Relaxed structures from a DFT study of SiH2I adsorbed on Ru/Si-terminated CsCl-type RuSi(110)

They can include metastable forms and reference structures, such as a clean host or a free molecule. Learned potentials proposed many of the starting structures, and made any amorphous part.

A slab (H2IRu32Si33), relaxed in rev-vdW-DF2 with the first 32 atoms held:
68
Lattice="10.1525 0 0 -3.3842 9.5719 0 0 0 22.5" pbc="T T F"
Ru 0.846 1.196 6
Si 3.384 1.196 6
Ru 5.922 1.196 6
Si 8.46 1.196 6
Si 0 3.59 6
Ru 2.538 3.59 6
Si 5.076 3.59 6
Ru 7.614 3.59 6
Ru -0.846 5.982 6
Si 1.692 5.982 6
Ru 4.23 5.982 6
Si 6.768 5.982 6
Si -1.692 8.375 6
Ru 0.846 8.375 6
Si 3.384 8.375 6
Ru 5.922 8.375 6
Si 0 0 8.072
Ru 2.538 0 8.072
Si 5.076 0 8.072
Ru 7.614 0 8.072
Ru -0.846 2.393 8.072
Si 1.692 2.393 8.072
Ru 4.23 2.393 8.072
Si 6.768 2.393 8.072
Si -1.692 4.786 8.072
Ru 0.846 4.786 8.072
Si 3.384 4.786 8.072
Ru 5.922 4.786 8.072
Ru -2.538 7.179 8.072
Si 0 7.179 8.072
Ru 2.538 7.179 8.072
Si 5.076 7.179 8.072
Ru 0.797 1.213 10.117
Ru 5.89 1.236 10.128
Ru 2.545 3.593 10.115
Ru -0.824 5.971 10.104
Ru 4.234 5.976 10.086
Ru 0.851 8.385 10.086
Ru 5.921 8.379 10.085
Si 3.398 1.183 10.177
Si 8.442 1.172 10.183
Ru 7.671 3.547 10.165
Si -0.001 3.608 10.185
Si 5.083 3.6 10.219
Si 1.713 6.027 10.154
Si 6.765 5.985 10.177
Si -1.694 8.358 10.176
Si 3.391 8.38 10.172
Si 1.733 2.333 12.06
Ru 5.927 4.81 12.136
Ru 2.55 7.195 12.117
Ru 7.601 7.176 12.125
Ru -0.859 9.527 12.109
Ru 4.218 9.565 12.122
Ru 4.193 2.362 12.227
Ru 0.835 4.774 12.18
Si 3.394 4.823 12.222
Ru -0.775 2.377 12.342
Si 6.778 2.398 12.275
Si -1.711 4.838 12.265
Si -0.003 7.147 12.313
Si 5.096 7.195 12.333
Si 6.742 9.517 12.274
Si 1.689 9.552 12.256
H -0.784 2.257 14.046
Si 0.493 3.533 14.109
I 3.035 2.212 14.813
H 0.197 3.689 15.568

A slab (H2IRu32Si33), relaxed in rev-vdW-DF2 with the first 32 atoms held:
68
Lattice="10.1525 0 0 -3.3842 9.5719 0 0 0 22.5" pbc="T T F"
Ru 0.846 1.196 6
Si 3.384 1.196 6
Ru 5.922 1.196 6
Si 8.46 1.196 6
Si 0 3.59 6
Ru 2.538 3.59 6
Si 5.076 3.59 6
Ru 7.614 3.59 6
Ru -0.846 5.982 6
Si 1.692 5.982 6
Ru 4.23 5.982 6
Si 6.768 5.982 6
Si -1.692 8.375 6
Ru 0.846 8.375 6
Si 3.384 8.375 6
Ru 5.922 8.375 6
Si 0 0 8.072
Ru 2.538 0 8.072
Si 5.076 0 8.072
Ru 7.614 0 8.072
Ru -0.846 2.393 8.072
Si 1.692 2.393 8.072
Ru 4.23 2.393 8.072
Si 6.768 2.393 8.072
Si -1.692 4.786 8.072
Ru 0.846 4.786 8.072
Si 3.384 4.786 8.072
Ru 5.922 4.786 8.072
Ru -2.538 7.179 8.072
Si 0 7.179 8.072
Ru 2.538 7.179 8.072
Si 5.076 7.179 8.072
Ru 0.822 1.213 10.113
Ru 5.952 1.178 10.119
Ru 2.542 3.588 10.088
Ru 7.638 3.572 10.113
Ru -0.849 5.985 10.088
Ru 4.23 5.987 10.087
Ru 0.851 8.377 10.087
Ru 5.895 8.397 10.119
Si 3.384 1.197 10.182
Si 8.451 1.183 10.215
Si 0.017 3.613 10.167
Si 5.072 3.59 10.184
Si 1.691 5.981 10.171
Si 6.769 5.982 10.182
Si -1.69 8.372 10.184
Si 3.374 8.361 10.196
Ru 4.222 2.388 12.128
Ru 0.845 4.785 12.116
Ru 5.912 4.799 12.123
Ru 2.521 7.154 12.122
Ru 7.612 7.17 12.128
Ru -0.83 9.567 12.123
Si 0.047 0.001 12.234
Ru -0.844 2.395 12.224
Si 6.754 2.437 12.234
Si 5.075 7.166 12.241
Si 1.68 9.567 12.241
Ru 4.222 9.561 12.224
Si 1.688 2.375 12.269
Si 3.384 4.771 12.278
Si 8.445 4.776 12.269
Si -0.014 7.174 12.278
Si 9.218 2.268 14.594
I 7.713 0.14 15.011
H 0.253 1.874 15.421
H 8.451 3.256 15.421

A slab (H2IRu32Si33), relaxed in rev-vdW-DF2 with the first 32 atoms held:
68
Lattice="10.1525 0 0 -3.3842 9.5719 0 0 0 22.5" pbc="T T F"
Ru 0.846 1.196 6
Si 3.384 1.196 6
Ru 5.922 1.196 6
Si 8.46 1.196 6
Si 0 3.59 6
Ru 2.538 3.59 6
Si 5.076 3.59 6
Ru 7.614 3.59 6
Ru -0.846 5.982 6
Si 1.692 5.982 6
Ru 4.23 5.982 6
Si 6.768 5.982 6
Si -1.692 8.375 6
Ru 0.846 8.375 6
Si 3.384 8.375 6
Ru 5.922 8.375 6
Si 0 0 8.072
Ru 2.538 0 8.072
Si 5.076 0 8.072
Ru 7.614 0 8.072
Ru -0.846 2.393 8.072
Si 1.692 2.393 8.072
Ru 4.23 2.393 8.072
Si 6.768 2.393 8.072
Si -1.692 4.786 8.072
Ru 0.846 4.786 8.072
Si 3.384 4.786 8.072
Ru 5.922 4.786 8.072
Ru -2.538 7.179 8.072
Si 0 7.179 8.072
Ru 2.538 7.179 8.072
Si 5.076 7.179 8.072
Ru 0.808 1.222 10.129
Ru 5.926 1.198 10.088
Ru 2.53 3.599 10.108
Ru 7.654 3.562 10.131
Ru -0.832 5.977 10.112
Ru 4.229 5.984 10.085
Ru 0.846 8.379 10.084
Ru 5.92 8.382 10.088
Si 3.395 1.19 10.183
Si 8.443 1.172 10.181
Si 0.006 3.596 10.207
Si 5.076 3.591 10.181
Si 1.712 6.011 10.151
Si 6.758 5.99 10.182
Si -1.692 8.377 10.18
Si 3.381 8.372 10.177
Ru 4.263 2.394 12.129
Ru 5.899 4.784 12.124
Ru 2.522 7.162 12.116
Ru 7.598 7.207 12.127
Ru -0.844 9.543 12.125
Ru 4.213 9.553 12.125
Si 1.772 2.357 12.196
Ru 0.829 4.75 12.2
Si 8.406 4.85 12.204
Si 10.149 0.006 12.277
Ru -0.842 2.389 12.28
Si 6.782 2.4 12.273
Si 3.364 4.77 12.316
Si -0.02 7.137 12.318
Si 5.07 7.162 12.269
Si 1.678 9.563 12.262
H 9.268 2.333 14.005
Si 0.115 3.736 14.231
H -0.811 4.365 15.223
I 1.77 2.598 15.748

A slab (H2IRu32Si33), relaxed in rev-vdW-DF2 with the first 32 atoms held:
68
Lattice="10.1525 0 0 -3.3842 9.5719 0 0 0 22.5" pbc="T T F"
Ru 0.846 1.196 6
Si 3.384 1.196 6
Ru 5.922 1.196 6
Si 8.46 1.196 6
Si 0 3.59 6
Ru 2.538 3.59 6
Si 5.076 3.59 6
Ru 7.614 3.59 6
Ru -0.846 5.982 6
Si 1.692 5.982 6
Ru 4.23 5.982 6
Si 6.768 5.982 6
Si -1.692 8.375 6
Ru 0.846 8.375 6
Si 3.384 8.375 6
Ru 5.922 8.375 6
Si 0 0 8.072
Ru 2.538 0 8.072
Si 5.076 0 8.072
Ru 7.614 0 8.072
Ru -0.846 2.393 8.072
Si 1.692 2.393 8.072
Ru 4.23 2.393 8.072
Si 6.768 2.393 8.072
Si -1.692 4.786 8.072
Ru 0.846 4.786 8.072
Si 3.384 4.786 8.072
Ru 5.922 4.786 8.072
Ru -2.538 7.179 8.072
Si 0 7.179 8.072
Ru 2.538 7.179 8.072
Si 5.076 7.179 8.072
Ru 0.839 1.205 10.108
Ru 5.961 1.169 10.13
Ru 2.537 3.591 10.085
Ru 7.628 3.583 10.111
Ru -0.846 5.986 10.085
Ru 4.228 5.989 10.088
Ru 0.85 8.377 10.089
Ru 5.884 8.401 10.129
Si 3.384 1.198 10.181
Si 8.466 1.203 10.206
Si 0.019 3.617 10.15
Si 5.066 3.597 10.182
Si 1.689 5.979 10.177
Si 6.769 5.983 10.18
Si -1.682 8.369 10.183
Si 3.367 8.351 10.181
Ru 2.572 0.001 12.128
Ru 4.206 2.392 12.124
Ru 0.829 4.769 12.116
Ru 5.907 4.813 12.126
Ru 2.522 7.159 12.125
Ru 7.615 7.151 12.124
Ru 9.29 2.356 12.199
Si 6.714 2.456 12.204
Si -3.304 9.537 12.196
Si 5.09 0.007 12.272
Si 1.671 2.376 12.316
Si 8.44 4.745 12.318
Si 3.378 4.769 12.268
Si -0.014 7.17 12.262
Si 5.073 7.185 12.276
Ru 4.232 9.569 12.278
H 4.193 9.509 14.004
Si 8.574 1.343 14.231
H 7.644 1.971 15.22
I 0.074 0.204 15.749

A slab (H2IRu32Si33), relaxed in rev-vdW-DF2 with the first 32 atoms held:
68
Lattice="10.1525 0 0 -3.3842 9.5719 0 0 0 22.5" pbc="T T F"
Ru 0.846 1.196 6
Si 3.384 1.196 6
Ru 5.922 1.196 6
Si 8.46 1.196 6
Si 0 3.59 6
Ru 2.538 3.59 6
Si 5.076 3.59 6
Ru 7.614 3.59 6
Ru -0.846 5.982 6
Si 1.692 5.982 6
Ru 4.23 5.982 6
Si 6.768 5.982 6
Si -1.692 8.375 6
Ru 0.846 8.375 6
Si 3.384 8.375 6
Ru 5.922 8.375 6
Si 0 0 8.072
Ru 2.538 0 8.072
Si 5.076 0 8.072
Ru 7.614 0 8.072
Ru -0.846 2.393 8.072
Si 1.692 2.393 8.072
Ru 4.23 2.393 8.072
Si 6.768 2.393 8.072
Si -1.692 4.786 8.072
Ru 0.846 4.786 8.072
Si 3.384 4.786 8.072
Ru 5.922 4.786 8.072
Ru -2.538 7.179 8.072
Si 0 7.179 8.072
Ru 2.538 7.179 8.072
Si 5.076 7.179 8.072
Ru 0.846 1.195 10.086
Ru 5.874 1.231 10.12
Ru 2.538 3.589 10.119
Ru 7.619 3.588 10.099
Ru -0.805 5.953 10.118
Ru 4.232 5.984 10.086
Ru 0.849 8.372 10.099
Ru 5.923 8.375 10.078
Si 3.373 1.171 10.191
Si 8.454 1.194 10.178
Si -0.01 3.58 10.202
Si 5.096 3.609 10.191
Si 1.698 5.995 10.202
Si 6.775 5.987 10.178
Si -1.694 8.368 10.178
Si 3.385 8.382 10.178
Ru 7.605 0.007 12.114
Ru 9.295 2.357 12.133
Ru 5.941 4.809 12.13
Ru -2.537 7.178 12.115
Ru 2.569 7.203 12.133
Ru -0.861 9.547 12.13
Si 1.668 2.354 12.152
Ru 4.19 2.421 12.237
Ru 0.854 4.781 12.209
Si 3.413 4.822 12.152
Si 5.078 0.031 12.291
Si 6.739 2.381 12.292
Si -1.688 4.788 12.266
Si -0.001 7.175 12.266
Si 5.106 7.225 12.316
Si 6.736 9.529 12.316
Si 3.705 2.76 14.538
I 1.494 4.327 14.894
H 3.21 1.642 15.406
H 4.594 3.591 15.411
